Relaxed structures: P63mc MgTe(10-10) on Fm-3m CaTe(100)

3 cells of MgTe(10-10) on 5 of CaTe(100), with [1-210] along [011]; the film is strained by +0.8% and −1.3% in the plane and +0.3% along its normal. The learned potential PET-MAD placed the film on the substrate, for up to three pairs of terminations. DFT then relaxed up to 6 Å on each side of the interface, with the rest of the substrate held and the rest of the film rigid, and the same atoms of each slab alone.

The interface (30 Ca, 30 Mg and 60 Te atoms), relaxed in r2SCAN+rVV10:
120
Lattice="4.497 0 0 0 22.485 0 0 0 50.4" pbc="T T F"
Te 0.003 -0.001 7.067
Te 0.003 4.496 7.067
Te 0.003 8.993 7.067
Te 0.003 13.49 7.067
Te 0.003 17.987 7.067
Ca 2.253 2.248 7.232
Ca 2.253 6.745 7.232
Ca 2.253 11.242 7.232
Ca 2.253 15.739 7.232
Ca 2.253 20.236 7.232
Ca 0.007 0.003 10.273
Te 2.251 2.25 10.325
Ca 0.007 4.5 10.273
Te 2.251 6.747 10.325
Ca 0.007 8.997 10.273
Te 2.251 11.244 10.325
Ca 0.007 13.494 10.273
Te 2.251 15.741 10.325
Ca 0.007 17.991 10.273
Te 2.251 20.238 10.325
Te 0 0 13.478
Ca 2.248 2.248 13.478
Te 0 4.497 13.478
Ca 2.248 6.746 13.478
Te 0 8.994 13.478
Ca 2.248 11.242 13.478
Te 0 13.491 13.478
Ca 2.248 15.739 13.478
Te 0 17.988 13.478
Ca 2.248 20.236 13.478
Ca 0 0 16.658
Te 2.248 2.248 16.658
Ca 0 4.497 16.658
Te 2.248 6.746 16.658
Ca 0 8.994 16.658
Te 2.248 11.242 16.658
Ca 0 13.491 16.658
Te 2.248 15.739 16.658
Ca 0 17.988 16.658
Te 2.248 20.236 16.658
Te 4.493 4.501 19.74
Ca 2.229 15.755 19.73
Ca 2.243 2.213 19.816
Te 4.492 13.461 19.822
Te 4.481 18.037 19.77
Ca 2.256 6.731 19.874
Ca 2.264 11.259 19.939
Ca 2.248 20.241 19.857
Te 4.495 22.457 19.866
Te 0.015 8.994 19.998
Te 2.143 15.855 22.725
Ca 0.01 4.337 22.78
Te 2.217 2.254 22.931
Ca 4.442 17.926 22.886
Ca 4.437 13.754 22.983
Ca 4.455 0.063 23.088
Te 2.236 6.531 23.12
Ca 4.478 8.946 23.243
Te 2.25 20.172 23.196
Te 2.301 11.37 23.341
Mg 2.97 5.643 25.965
Mg 3.184 12.288 26.048
Te 3.773 15.013 25.969
Mg 3.124 20.114 26.036
Te 3.635 0.318 26.128
Te 3.727 8.246 26.217
Te 0.83 4.236 27.025
Mg 1.494 16.027 27.218
Te 0.941 18.869 27.191
Mg 1.363 1.395 27.293
Te 0.989 11.626 27.493
Mg 1.465 8.934 27.624
Mg 1.205 4.97 29.809
Mg 1.214 20.013 29.828
Te 1.254 0.375 29.907
Te 1.258 15.418 29.935
Mg 1.231 12.665 30.031
Te 1.255 7.749 30.074
Mg 3.482 1.33 31.26
Te 3.481 4.122 31.26
Mg 3.482 8.825 31.26
Te 3.481 11.617 31.26
Mg 3.482 16.32 31.26
Te 3.481 19.112 31.26
Te 3.481 0.374 33.881
Mg 3.48 5.077 33.88
Te 3.481 7.869 33.881
Mg 3.48 12.572 33.88
Te 3.481 15.364 33.881
Mg 3.48 20.067 33.88
Mg 1.233 1.33 35.215
Te 1.232 4.122 35.215
Mg 1.233 8.825 35.215
Te 1.232 11.617 35.215
Mg 1.233 16.32 35.215
Te 1.232 19.112 35.215
Te 1.233 0.374 37.836
Mg 1.231 5.077 37.835
Te 1.233 7.869 37.836
Mg 1.231 12.572 37.835
Te 1.233 15.364 37.836
Mg 1.231 20.067 37.835
Mg 3.48 1.373 39.11
Mg 3.48 8.868 39.11
Mg 3.48 16.363 39.11
Te 3.481 4.162 39.207
Te 3.481 11.657 39.207
Te 3.481 19.152 39.207
Te 3.483 0.449 41.759
Te 3.483 7.944 41.759
Te 3.483 15.439 41.759
Mg 3.482 5.071 41.908
Mg 3.482 12.566 41.908
Mg 3.482 20.061 41.908
Mg 1.234 1.872 42.459
Mg 1.234 9.367 42.459
Mg 1.234 16.862 42.459
Te 1.234 4.375 43.353
Te 1.234 11.87 43.353
Te 1.234 19.366 43.353

The strained slab of P63mc MgTe(10-10) alone (30 Mg and 30 Te atoms), relaxed in r2SCAN+rVV10:
60
Lattice="4.497 0 0 0 22.485 0 0 0 30.72" pbc="T T F"
Te 3.482 0.628 6.554
Te 3.482 8.124 6.557
Te 3.482 15.618 6.556
Mg 3.482 5.622 7.45
Mg 3.481 13.116 7.451
Mg 3.484 20.611 7.451
Mg 1.234 1.327 7.997
Mg 1.233 8.821 8
Mg 1.234 16.316 7.998
Te 1.234 4.199 8.15
Te 1.234 11.694 8.151
Te 1.237 19.19 8.151
Te 1.234 0.418 10.702
Te 1.234 7.913 10.703
Te 1.234 15.408 10.703
Mg 1.231 5.124 10.799
Mg 1.231 12.62 10.8
Mg 1.232 20.114 10.8
Mg 3.482 1.331 12.074
Te 3.48 4.122 12.073
Mg 3.482 8.826 12.074
Te 3.48 11.617 12.073
Mg 3.482 16.321 12.074
Te 3.48 19.113 12.073
Te 3.481 0.374 14.695
Mg 3.48 5.077 14.694
Te 3.481 7.87 14.695
Mg 3.48 12.572 14.694
Te 3.481 15.364 14.695
Mg 3.48 20.067 14.694
Mg 1.233 1.331 16.029
Te 1.232 4.122 16.028
Mg 1.233 8.826 16.029
Te 1.232 11.617 16.028
Mg 1.233 16.321 16.029
Te 1.232 19.113 16.028
Te 1.232 0.374 18.65
Mg 1.231 5.077 18.648
Te 1.232 7.87 18.65
Mg 1.231 12.572 18.648
Te 1.232 15.364 18.65
Mg 1.231 20.067 18.648
Mg 3.48 1.373 19.923
Mg 3.48 8.868 19.923
Mg 3.48 16.363 19.923
Te 3.481 4.162 20.021
Te 3.481 11.658 20.021
Te 3.481 19.152 20.021
Te 3.483 0.45 22.572
Te 3.483 7.945 22.572
Te 3.483 15.44 22.572
Mg 3.482 5.072 22.722
Mg 3.482 12.567 22.722
Mg 3.482 20.062 22.722
Mg 1.234 1.873 23.273
Mg 1.234 9.368 23.273
Mg 1.234 16.863 23.273
Te 1.234 4.376 24.166
Te 1.234 11.871 24.166
Te 1.234 19.366 24.166
